Relaxed structures from a DFT study of an O vacancy in amorphous In-Ga-Zn oxide (In:Ga:Zn = 5:1:3)

They can include metastable forms and reference structures, such as a clean host or a free molecule. Learned potentials proposed many of the starting structures, and made any amorphous part.

A periodic cell (Ga8In40O95Zn24, charge +2), relaxed in r2SCAN:
167
Lattice="12.9704 0 0 0 12.9704 0 0 0 12.9704" pbc="T T T"
O 7.385 11.339 0.01
O 10.858 7.055 0.086
O 10.355 2.749 0.236
O 0.323 4.508 0.223
In 11.167 4.93 0.487
Zn 12.256 11.182 0.484
O 10.637 9.994 0.599
Zn 4.143 4.328 0.935
O 3.043 6.014 0.905
In 7.527 4.214 1.024
In 4.164 7.802 0.963
O 11.016 12.75 1.002
O 7.493 1.706 1.094
In 1.149 2.712 1.137
O 5.94 8.986 1.106
O 2.308 0.689 1.178
Zn 4.335 0.803 1.241
In 2.871 11.139 1.274
Zn 7.509 7.843 1.594
O 2.742 9.117 1.624
O 4.793 11.88 1.559
Zn 9.366 2.102 1.75
O 0.746 11.192 1.809
In 6.568 10.795 1.944
O 7.457 6.063 2.203
In 0.702 8.998 2.174
Ga 10.248 9.677 2.312
O 10.548 5.492 2.473
O 12.891 1.774 2.661
O 8.452 9.247 2.7
O 8.183 3.426 2.824
In 11.434 0.186 2.91
O 1.834 3.792 2.931
O 4.423 4.383 2.87
O 0.872 6.988 2.858
In 2.617 5.825 3.026
O 4.567 7.13 2.964
In 1.435 0.129 3.064
O 4.886 1.42 3.057
Zn 6.959 1.687 3.09
O 11.623 8.714 3.11
O 7.035 12.541 3.078
Zn 5.841 5.641 3.276
O 10.399 11.179 3.428
O 9.753 1.25 3.458
O 2.96 11.741 3.517
In 11.97 6.506 3.64
In 8.97 5.107 3.864
In 4.921 12.38 3.889
In 3.532 2.769 3.978
O 5.621 10.327 3.954
In 8.71 12.331 4.184
O 12.812 12.386 4.26
In 0.362 3.045 4.431
O 0.952 9.57 4.416
In 4.767 8.486 4.466
O 1.945 1.492 4.612
O 11.988 4.649 4.697
O 6.958 5.206 4.768
In 8.517 8.933 4.79
In 12.001 10.408 4.808
O 2.894 6.505 5.079
Zn 2.394 10.768 5.071
O 7.412 1.581 5.164
O 9.316 6.929 5.221
O 6.616 8.196 5.446
In 9.893 1.893 5.597
O 8.001 10.818 5.57
O 4.505 3.439 5.721
O 12.497 7.157 5.668
In 1.516 7.962 5.663
O 10.036 12.806 5.673
O 9.069 3.845 5.789
O 3.47 9.254 5.878
O 10.321 9.498 5.886
O 12.075 2.011 6.005
In 6.787 3.47 5.987
O 1.439 3.988 6.028
Zn 6.109 10.599 6.047
O 5.166 12.416 6.008
In 0.295 0.29 6.173
Zn 3.05 4.99 6.236
In 7.481 6.54 6.364
Zn 10.798 7.71 6.543
O 2.03 12.067 6.466
In 12.809 5.185 6.607
Zn 6.71 0.5 6.693
O 12.31 11.333 6.712
In 9.674 11.272 6.97
Ga 4.248 2.816 7.491
O 6.728 5.012 7.521
O 1.463 8.942 7.518
Zn 3.723 12.62 7.455
O 6.013 2.187 7.659
Zn 9.502 3.918 7.66
O 9.788 1.901 7.81
O 3.024 1.545 7.854
O 5.638 10.01 7.858
O 7.872 12.388 7.88
In 0.933 10.977 8.001
O 11.515 4.373 8.052
O 3.658 4.514 8.072
O 1.005 6.157 8.097
O 8.037 7.527 8.165
In 3.582 9.273 8.159
O 0.295 0.729 8.406
In 11.814 2.285 8.43
O 11.101 7.628 8.419
Zn 5.191 5.537 8.653
Zn 6.509 8.509 8.753
O 2.885 11.175 8.834
O 10.428 11.815 8.752
O 4.688 7.532 8.921
In 0.456 7.944 9.103
O 4.983 12.843 9.061
Ga 1.747 1.624 9.155
Zn 1.987 4.889 9.178
In 6.591 11.406 9.312
In 9.225 0.436 9.405
O 9.209 4.522 9.392
Zn 7.889 5.923 9.429
Zn 5.997 1.491 9.53
Zn 9.455 8.509 9.476
O 0.919 3.231 9.614
In 11.074 5.851 9.678
O 0.197 10.083 9.759
O 2.408 8.569 10.138
O 7.706 9.625 10.112
O 10.698 1.796 10.347
O 6.223 5.546 10.292
In 11.515 11.194 10.341
O 7.332 0.261 10.388
O 4.847 2.904 10.357
O 9.322 6.867 10.514
Ga 3.685 7.299 10.564
In 3.764 12.022 10.607
O 2.553 0.949 10.729
O 2.752 5.721 10.782
O 12.534 7.088 10.758
O 5.284 10.664 10.834
O 10.581 9.38 10.98
In 9.488 3.439 11.215
Ga 6.139 3.984 11.194
O 11.35 4.488 11.276
O 9.856 12.308 11.346
O 7.531 2.77 11.352
Zn 0.004 3.444 11.358
Zn 1.466 9.815 11.391
Ga 3.746 2.142 11.616
O 12.646 12.18 11.773
O 4.763 7.832 11.935
In 6.323 9.289 11.927
Ga 11.807 8.26 12.024
O 2.457 11.372 12.135
Zn 1.342 0.152 12.245
In 9.147 10.494 12.202
In 11.242 0.886 12.265
Ga 9.166 6.899 12.311
In 7.047 0.573 12.422
O 4.888 0.854 12.351
O 0.22 1.814 12.4
Zn 1.888 5.376 12.443
O 8.939 5.089 12.723
O 8.155 8.373 12.74
O 2.91 3.231 12.84
O 0.224 9.177 12.832
O 5.778 4.336 12.968

A periodic cell (Ga8In40O95Zn24, charge +2), relaxed in HSE06:
167
Lattice="12.9704 0 0 0 12.9704 0 0 0 12.9704" pbc="T T T"
O 5.801 4.323 0.008
O 7.391 11.337 0.009
O 10.859 7.053 0.08
O 10.37 2.759 0.228
O 0.319 4.507 0.228
In 11.163 4.935 0.488
Zn 12.254 11.193 0.485
O 10.63 10.015 0.619
Zn 4.152 4.345 0.924
O 3.062 6.036 0.913
In 7.537 4.274 1.035
In 4.165 7.83 0.977
O 11.043 12.778 1.007
O 7.518 1.653 1.103
In 1.151 2.713 1.143
O 5.946 9.002 1.109
O 2.302 0.663 1.188
Zn 4.328 0.795 1.244
In 2.843 11.157 1.266
Zn 7.527 7.875 1.599
O 2.729 9.137 1.589
O 4.764 11.871 1.57
Zn 9.364 2.095 1.732
O 0.741 11.177 1.814
In 6.542 10.823 1.923
O 7.446 6.091 2.206
In 0.702 9.001 2.169
Ga 10.266 9.671 2.327
O 10.562 5.494 2.488
O 12.92 1.774 2.673
O 8.486 9.236 2.726
O 8.205 3.444 2.788
O 0.873 6.996 2.83
In 11.457 0.207 2.91
O 1.846 3.803 2.925
O 4.427 4.405 2.865
In 2.611 5.83 3.019
O 4.548 7.161 2.986
In 1.454 0.145 3.09
O 4.895 1.412 3.056
Zn 6.971 1.668 3.078
O 11.642 8.713 3.109
O 7.042 12.516 3.094
Zn 5.835 5.67 3.289
O 10.425 11.185 3.429
O 9.761 1.233 3.454
O 2.958 11.744 3.53
In 11.998 6.494 3.636
In 8.972 5.104 3.863
In 4.913 12.383 3.889
In 3.563 2.784 3.951
O 5.623 10.346 3.951
In 8.733 12.305 4.159
O 12.819 12.394 4.261
In 0.399 3.035 4.446
O 0.938 9.567 4.434
In 4.79 8.523 4.462
O 2.001 1.519 4.581
O 12.052 4.653 4.686
O 6.974 5.197 4.76
In 8.522 8.921 4.798
In 12 10.415 4.807
O 2.821 6.468 5.072
Zn 2.381 10.769 5.075
O 7.391 1.609 5.154
O 9.303 6.925 5.23
O 6.623 8.181 5.427
In 9.902 1.885 5.585
O 8.011 10.807 5.561
O 4.498 3.447 5.71
O 12.499 7.143 5.666
In 1.506 7.957 5.652
O 10.002 12.805 5.677
O 9.084 3.827 5.779
O 3.465 9.233 5.864
O 10.321 9.508 5.882
O 12.069 1.985 5.952
In 6.782 3.476 5.978
O 5.159 12.424 5.999
O 1.421 3.944 6.086
Zn 6.124 10.632 6.056
In 0.239 0.265 6.2
Zn 3.021 4.967 6.237
In 7.478 6.536 6.356
Zn 10.807 7.718 6.54
O 1.996 12.073 6.473
In 12.815 5.175 6.609
Zn 6.705 0.516 6.682
O 12.308 11.322 6.717
In 9.648 11.275 6.963
Zn 3.709 12.626 7.444
Ga 4.239 2.821 7.473
O 6.719 5.011 7.494
O 1.475 8.912 7.515
O 5.998 2.191 7.65
Zn 9.513 3.895 7.656
O 9.808 1.878 7.808
O 3.034 1.547 7.872
O 5.632 10.008 7.851
O 7.849 12.381 7.881
O 11.524 4.359 8.05
In 0.94 10.93 7.979
O 3.661 4.512 8.073
O 0.981 6.145 8.114
In 3.591 9.255 8.133
O 8.013 7.505 8.16
O 0.28 0.78 8.401
O 11.085 7.612 8.418
In 11.8 2.293 8.457
Zn 5.197 5.53 8.657
Zn 6.503 8.51 8.755
O 2.886 11.142 8.808
O 10.383 11.77 8.759
O 4.673 7.536 8.933
In 0.468 7.931 9.109
O 4.968 12.822 9.064
Ga 1.748 1.642 9.158
Zn 1.995 4.895 9.192
In 6.58 11.405 9.316
In 9.224 0.421 9.403
O 9.223 4.512 9.389
Zn 7.896 5.907 9.421
Zn 5.968 1.475 9.514
Zn 9.444 8.498 9.487
O 0.941 3.239 9.65
In 11.071 5.849 9.673
O 0.179 10.082 9.733
O 2.393 8.572 10.141
O 7.672 9.614 10.103
O 6.237 5.515 10.287
In 11.504 11.183 10.335
O 7.335 0.27 10.379
O 10.686 1.789 10.351
O 4.861 2.889 10.383
O 9.324 6.856 10.513
Ga 3.677 7.321 10.578
In 3.742 11.99 10.58
O 2.56 0.942 10.724
O 12.518 7.097 10.745
O 2.74 5.75 10.8
O 5.294 10.689 10.854
O 10.567 9.389 10.998
In 9.499 3.444 11.22
Ga 6.156 3.966 11.206
O 11.348 4.495 11.272
O 9.863 12.306 11.347
O 7.558 2.771 11.375
Zn 0.003 3.445 11.377
Zn 1.447 9.813 11.391
Ga 3.75 2.127 11.628
O 12.633 12.178 11.757
O 4.753 7.864 11.947
In 6.327 9.302 11.929
Ga 11.801 8.258 12.017
O 2.451 11.372 12.121
Zn 1.335 0.153 12.23
In 9.159 10.516 12.231
In 11.247 0.886 12.261
Ga 9.171 6.908 12.305
In 7.05 0.605 12.403
O 4.909 0.873 12.372
O 0.218 1.812 12.416
Zn 1.881 5.411 12.47
O 8.949 5.102 12.73
O 8.153 8.373 12.734
O 0.21 9.172 12.825
O 2.921 3.209 12.864

A periodic cell (Ga8In40O95Zn24, charge +2), relaxed in r2SCAN:
167
Lattice="12.9704 0 0 0 12.9704 0 0 0 12.9704" pbc="T T T"
O 8.064 1.937 0.064
O 10.72 6.973 0.065
O 7.361 11.202 0.052
O 0.333 4.543 0.225
O 10.632 2.804 0.431
O 10.566 9.966 0.51
Zn 12.216 11.186 0.485
In 11.183 4.927 0.584
Zn 4.135 4.484 0.679
O 3.004 6.094 0.936
In 7.207 4.273 1.044
O 11.021 12.749 1.029
In 1.229 2.736 1.127
O 2.335 0.654 1.242
Zn 4.341 0.712 1.224
In 4.17 7.871 1.158
O 5.999 8.915 1.206
In 2.808 11.168 1.35
Zn 7.638 7.815 1.556
O 4.796 11.787 1.598
Zn 9.324 2.093 1.674
O 2.652 9.133 1.657
O 0.673 11.216 1.859
In 6.605 10.718 2.071
In 0.597 9.047 2.187
O 7.454 6.062 2.253
Ga 10.232 9.826 2.258
O 4.976 4.171 2.424
O 7.958 3.236 2.632
O 10.535 5.427 2.561
O 8.464 9.314 2.631
O 0.062 1.841 2.728
O 0.57 7.004 2.662
In 11.52 0.281 2.907
O 2.02 3.896 2.877
O 7.127 12.601 2.929
O 4.966 1.348 3.002
In 2.329 5.982 2.962
In 1.532 0.241 3.207
Zn 6.909 1.7 3.231
O 4.418 7.093 3.19
O 11.51 8.812 3.167
Zn 5.783 5.699 3.307
O 9.811 1.317 3.402
O 10.424 11.284 3.424
O 2.961 11.759 3.571
In 3.781 2.932 3.707
In 8.866 5.03 3.787
In 11.82 6.538 3.786
In 4.944 12.358 3.912
O 5.618 10.319 4.041
In 8.755 12.528 4.195
O 12.851 12.48 4.328
O 0.914 9.592 4.432
O 2.274 1.685 4.549
In 0.572 3.044 4.517
O 12.307 4.682 4.737
In 8.748 8.979 4.719
O 6.883 5.177 4.782
In 4.94 8.374 4.784
In 11.977 10.448 4.774
O 2.389 6.319 5.035
O 7.413 1.435 5.119
Zn 2.348 10.808 5.102
O 9.433 6.923 5.162
O 6.926 8.325 5.332
O 9.029 3.758 5.436
O 8.134 10.926 5.458
O 4.437 3.598 5.627
In 10.009 2.026 5.658
In 1.435 8.016 5.709
O 10.145 12.925 5.724
O 12.467 7.15 5.766
In 6.878 3.415 5.943
O 3.395 9.253 5.856
O 12.112 2.075 6.041
Zn 3.827 5.548 6.003
O 10.382 9.517 5.963
Zn 6.291 10.651 6.019
O 5.197 12.448 6.02
In 7.425 6.571 6.346
In 0.025 0.231 6.356
O 1.448 3.752 6.355
O 1.946 12.144 6.505
O 5.179 6.774 6.551
Zn 10.765 7.672 6.62
Zn 6.808 0.439 6.725
In 12.845 5.138 6.724
O 12.306 11.236 6.747
Ga 3.095 3.211 6.948
In 9.721 11.322 6.967
Zn 3.683 12.756 7.366
O 7.493 4.837 7.577
O 1.511 8.857 7.62
O 6.648 2.166 7.674
O 5.73 10.037 7.799
O 3.006 1.672 7.907
O 9.651 1.933 7.933
O 3.484 4.779 7.948
O 7.922 12.239 7.914
In 3.671 9.339 8.021
In 0.954 10.907 8.023
O 11.404 4.378 8.129
O 8.048 7.612 8.169
Zn 8.249 3.183 8.396
Zn 4.975 5.971 8.395
O 0.176 0.865 8.509
O 0.624 6.058 8.477
O 11.169 7.627 8.487
In 11.645 2.38 8.568
O 10.575 11.973 8.701
Zn 6.525 8.547 8.829
O 2.883 11.123 8.823
O 4.909 12.83 8.968
Ga 1.7 1.687 9.216
O 4.61 7.858 9.157
Zn 5.773 1.544 9.283
Zn 2.02 4.963 9.278
Zn 7.878 5.844 9.259
In 0.463 8.008 9.275
In 6.539 11.438 9.32
Zn 9.523 8.273 9.425
In 9.178 0.353 9.472
In 11.414 5.801 9.694
O 0.977 3.302 9.754
O 0.154 10.121 9.79
O 6.059 5.775 9.951
O 7.239 0.408 10.317
O 4.878 2.903 10.325
O 7.846 3.627 10.276
O 7.627 9.66 10.251
In 11.436 11.154 10.348
O 9.36 6.465 10.357
O 2.232 8.586 10.407
O 10.556 1.756 10.492
In 3.685 12.014 10.571
O 2.589 0.952 10.735
Ga 3.611 7.437 10.714
Ga 6.106 4.191 10.824
O 2.776 5.794 10.883
O 10.534 9.239 10.912
O 12.589 7.082 10.964
O 5.305 10.844 10.951
O 11.23 4.394 11.268
O 9.749 12.157 11.325
Zn 12.937 3.452 11.428
Zn 1.374 9.877 11.54
Ga 3.835 2.133 11.619
In 9.381 3.229 11.641
O 12.607 12.172 11.76
In 6.226 9.311 11.992
O 4.686 7.904 12.1
Ga 11.707 8.248 12.134
In 9.036 10.29 12.063
Ga 9.097 6.689 12.169
O 2.421 11.415 12.186
Zn 1.341 0.156 12.264
In 11.278 0.856 12.3
In 7.033 0.254 12.376
O 4.962 0.845 12.385
O 0.254 1.798 12.438
Zn 1.719 5.635 12.447
O 5.775 4.415 12.608
O 8.094 8.177 12.619
O 8.829 4.973 12.834
O 2.966 3.161 12.855
O 0.104 9.215 12.921

A periodic cell (Ga8In40O95Zn24, charge +2), relaxed in HSE06:
167
Lattice="12.9704 0 0 0 12.9704 0 0 0 12.9704" pbc="T T T"
O 8.137 1.866 0.023
O 10.732 6.956 0.048
O 7.359 11.208 0.062
O 0.337 4.533 0.235
O 10.644 2.823 0.434
O 10.535 9.977 0.513
Zn 12.199 11.176 0.477
In 11.183 4.923 0.578
Zn 4.17 4.446 0.719
O 3.056 6.086 0.966
O 11.053 12.765 1.031
In 1.228 2.724 1.13
In 7.25 4.333 1.054
In 4.174 7.887 1.17
O 6.001 8.932 1.2
O 2.332 0.648 1.252
Zn 4.338 0.709 1.251
In 2.796 11.172 1.339
Zn 7.647 7.837 1.547
O 2.653 9.141 1.64
O 4.776 11.779 1.605
Zn 9.323 2.081 1.658
O 0.678 11.191 1.837
In 6.587 10.732 2.069
In 0.604 9.048 2.176
O 7.469 6.082 2.268
Ga 10.238 9.815 2.263
O 4.957 4.173 2.481
O 7.959 3.24 2.602
O 10.549 5.447 2.567
O 0.074 1.837 2.721
O 0.621 7.012 2.665
O 8.476 9.309 2.655
In 11.531 0.291 2.906
O 2.026 3.89 2.877
O 7.119 12.595 2.944
O 4.955 1.345 3.034
In 2.36 5.965 2.97
O 11.54 8.814 3.144
In 1.54 0.248 3.209
Zn 6.9 1.715 3.24
O 4.455 7.116 3.194
Zn 5.8 5.694 3.325
O 9.81 1.293 3.385
O 10.435 11.28 3.418
O 2.957 11.767 3.573
In 3.773 2.925 3.737
In 8.887 5.056 3.802
In 11.881 6.519 3.757
In 4.938 12.354 3.914
O 5.616 10.326 4.033
In 8.765 12.508 4.165
O 12.859 12.476 4.308
O 0.905 9.589 4.445
O 2.26 1.684 4.547
In 0.57 3.038 4.507
O 12.333 4.685 4.729
In 8.722 8.984 4.733
O 6.912 5.18 4.8
In 4.946 8.394 4.774
In 11.977 10.457 4.765
O 2.425 6.348 5.021
O 7.404 1.475 5.12
Zn 2.343 10.803 5.096
O 9.378 6.94 5.187
O 9.072 3.746 5.401
O 6.905 8.359 5.382
O 8.131 10.934 5.45
In 10.026 2.013 5.639
O 4.407 3.611 5.634
O 12.473 7.134 5.739
In 1.431 8.009 5.693
O 10.102 12.927 5.715
O 12.122 2.035 5.943
O 3.405 9.247 5.853
O 10.377 9.534 5.944
In 6.945 3.431 5.955
Zn 3.84 5.554 6.016
Zn 6.291 10.662 6.035
O 5.203 12.455 6.008
In 0.052 0.236 6.343
O 1.436 3.755 6.344
In 7.413 6.588 6.367
O 1.945 12.141 6.512
O 5.199 6.762 6.58
Zn 10.768 7.675 6.578
Zn 6.813 0.46 6.715
In 12.846 5.123 6.721
O 12.319 11.258 6.728
In 9.695 11.332 6.95
Ga 3.079 3.232 6.953
Zn 3.682 12.782 7.342
O 7.568 4.836 7.566
O 1.509 8.839 7.599
O 6.648 2.184 7.675
O 5.714 10.05 7.821
O 2.99 1.691 7.905
O 9.656 1.912 7.941
O 7.897 12.23 7.915
O 3.466 4.79 7.955
In 3.673 9.327 8
In 0.947 10.875 7.995
O 11.439 4.343 8.135
O 8.03 7.621 8.196
Zn 8.248 3.163 8.425
Zn 4.951 5.979 8.425
O 11.175 7.585 8.446
O 0.168 0.919 8.491
O 0.618 6.054 8.463
In 11.61 2.362 8.616
O 10.54 11.93 8.694
O 2.863 11.08 8.815
Zn 6.519 8.569 8.86
O 4.876 12.836 8.961
Ga 1.7 1.708 9.222
O 4.587 7.87 9.172
Zn 5.754 1.548 9.273
Zn 2.015 4.979 9.297
Zn 7.872 5.842 9.258
In 0.453 7.998 9.252
In 6.504 11.459 9.329
Zn 9.564 8.223 9.399
In 9.168 0.317 9.473
In 11.419 5.777 9.68
O 0.121 10.113 9.749
O 1.014 3.313 9.8
O 6.063 5.749 9.955
O 7.234 0.401 10.305
O 7.855 3.616 10.3
O 7.547 9.695 10.296
In 11.414 11.133 10.338
O 4.888 2.899 10.351
O 9.373 6.441 10.351
O 2.189 8.582 10.403
O 10.546 1.725 10.503
In 3.637 11.996 10.534
O 2.597 0.95 10.736
Ga 3.583 7.468 10.728
Ga 6.119 4.18 10.847
O 2.777 5.817 10.898
O 12.553 7.089 10.916
O 10.509 9.226 10.902
O 5.294 10.941 11.002
O 11.229 4.374 11.248
O 9.736 12.12 11.307
Zn 12.94 3.446 11.447
Zn 1.341 9.878 11.529
Ga 3.841 2.126 11.637
In 9.387 3.212 11.654
O 12.583 12.16 11.739
In 6.19 9.369 12.006
O 4.648 7.974 12.108
Ga 11.7 8.235 12.108
In 9.017 10.274 12.061
Ga 9.107 6.692 12.155
O 2.402 11.413 12.173
Zn 1.326 0.146 12.252
In 11.28 0.846 12.3
In 7.028 0.246 12.355
O 5.003 0.913 12.445
O 0.248 1.784 12.449
Zn 1.784 5.581 12.492
O 5.808 4.407 12.636
O 8.094 8.167 12.611
O 8.849 4.977 12.827
O 2.965 3.168 12.863
O 0.078 9.203 12.908

A periodic cell (Ga8In40O95Zn24, charge +2), relaxed in r2SCAN:
167
Lattice="12.9704 0 0 0 12.9704 0 0 0 12.9704" pbc="T T T"
O 5.89 4.139 0.141
O 0.265 4.444 0.259
Zn 12.355 10.912 0.293
O 9.788 3.478 0.423
In 11.211 5.015 0.549
O 10.485 10.622 0.65
O 10.46 0.6 0.884
Zn 4.213 4.423 0.947
In 7.833 4.564 0.887
O 3.009 6.026 0.917
In 4.139 7.835 1.022
O 2.189 0.742 1.132
Zn 4.187 0.762 1.093
In 1.105 2.671 1.103
O 5.921 9.034 1.057
O 4.725 11.862 1.08
In 2.833 11.149 1.263
O 7.505 0.902 1.464
Zn 9.263 2.004 1.628
Zn 7.574 7.945 1.555
O 2.675 9.148 1.598
In 6.485 10.959 1.615
O 0.696 11.27 1.76
O 7.501 6.167 2.147
In 0.679 9.017 2.204
Ga 10.193 9.976 2.298
O 12.868 1.775 2.636
O 8.067 3.406 2.603
O 10.509 5.464 2.572
O 8.516 9.302 2.615
In 11.375 0.224 2.686
O 4.729 1.534 2.784
Zn 6.631 2.134 2.768
O 0.785 6.981 2.789
O 1.745 3.844 2.942
O 4.405 4.471 2.899
In 1.406 0.129 3.048
O 4.431 7.109 2.956
O 11.653 9.056 3.013
In 2.59 5.885 3.065
Zn 5.926 5.772 3.24
O 10.207 11.495 3.41
O 3.182 11.995 3.432
O 9.811 1.335 3.547
O 6.653 11.659 3.505
In 11.951 6.438 3.668
In 3.45 2.859 3.831
In 8.394 12.724 3.788
In 8.963 4.842 3.998
O 12.712 12.456 4.196
In 5.036 12.867 4.166
O 1.045 9.764 4.398
In 0.326 3.038 4.458
O 6.711 7.617 4.542
O 6.811 1.295 4.606
O 1.887 1.494 4.625
In 8.451 8.711 4.639
O 6.887 4.856 4.67
O 12.093 4.674 4.84
In 11.976 10.507 4.75
In 4.664 7.92 4.851
Zn 2.631 10.87 4.939
O 2.787 6.739 5.162
O 9.294 6.728 5.297
O 4.175 9.818 5.325
O 12.513 7.256 5.517
In 1.394 8.154 5.647
O 10.312 9.44 5.586
In 10.032 1.693 5.66
O 4.421 2.926 5.663
O 8.915 3.436 5.721
In 6.555 3.105 5.833
O 8.995 12.793 5.795
O 7.626 10.118 5.92
O 12.094 1.919 5.992
In 0.436 0.309 6.14
O 1.497 3.866 6.127
In 7.225 6.312 6.215
Zn 5.776 10.507 6.19
O 5.278 12.463 6.204
O 2.143 12.064 6.437
Zn 10.76 7.711 6.459
O 5.156 6.912 6.64
Zn 7.111 0.226 6.685
In 12.92 5.336 6.701
O 12.31 11.436 6.702
In 9.31 10.946 6.836
Ga 3.031 3.168 6.858
Zn 3.397 6.339 7.256
O 6.887 4.587 7.44
O 1.763 9.033 7.515
Zn 3.742 12.76 7.519
O 6.977 1.924 7.678
O 2.897 1.616 7.846
O 9.859 1.691 7.838
Zn 8.586 3.395 7.78
In 0.987 10.993 7.933
O 1.484 6.247 7.958
O 11.709 7.088 7.998
O 7.741 7.414 8.046
O 3.583 4.494 8.051
Zn 5.926 8.007 8.143
O 5.486 9.917 8.062
O 8.003 12.081 8.132
O 11.874 4.322 8.175
O 0.215 0.731 8.437
In 11.773 2.318 8.431
O 10.126 9.996 8.462
Zn 5.36 4.583 8.672
O 4.246 7.484 9.02
In 0.571 7.888 9.018
In 3.601 9.549 8.984
O 2.692 11.429 9.083
O 4.962 12.826 9.106
Ga 1.681 1.575 9.207
Zn 8.922 8.679 9.178
Zn 5.961 1.5 9.308
O 9.224 4.419 9.28
Zn 1.978 4.804 9.256
In 9.04 0.496 9.399
Zn 7.921 5.9 9.377
In 6.516 11.291 9.408
In 11.079 5.771 9.533
O 0.197 9.98 9.629
O 0.979 3.209 9.744
In 11.334 10.78 9.98
O 9.423 7.048 10.146
O 6.255 5.355 10.168
O 4.98 2.947 10.319
O 7.225 0.254 10.411
O 10.563 1.815 10.401
O 2.29 8.535 10.422
O 7.691 9.766 10.369
O 12.602 6.988 10.648
Ga 3.572 7.155 10.708
O 4.945 10.438 10.732
O 2.524 1.039 10.785
O 9.927 12.106 10.818
In 3.82 12.222 10.819
O 2.656 5.602 10.87
In 9.457 3.54 11.217
O 10.668 9.263 11.232
Ga 6.288 3.959 11.331
O 11.315 4.544 11.289
Zn 12.868 3.414 11.356
Zn 1.35 9.931 11.401
Ga 3.743 2.29 11.539
O 7.599 2.644 11.576
O 12.584 11.977 11.646
Ga 11.906 8.076 11.949
In 6.228 9.18 11.853
In 11.226 0.583 11.978
Ga 9.163 7.048 11.967
O 4.762 7.66 11.997
O 8.405 5.385 12.056
In 9.078 10.416 12.056
Zn 1.236 0.142 12.214
O 4.829 0.895 12.213
O 2.356 11.438 12.153
In 7.004 0.643 12.433
O 0.058 1.744 12.37
Zn 1.855 5.289 12.543
O 8.154 8.409 12.667
O 7.351 11.385 12.758
O 2.927 3.279 12.861
O 0.185 9.09 12.877
O 10.767 6.997 12.956
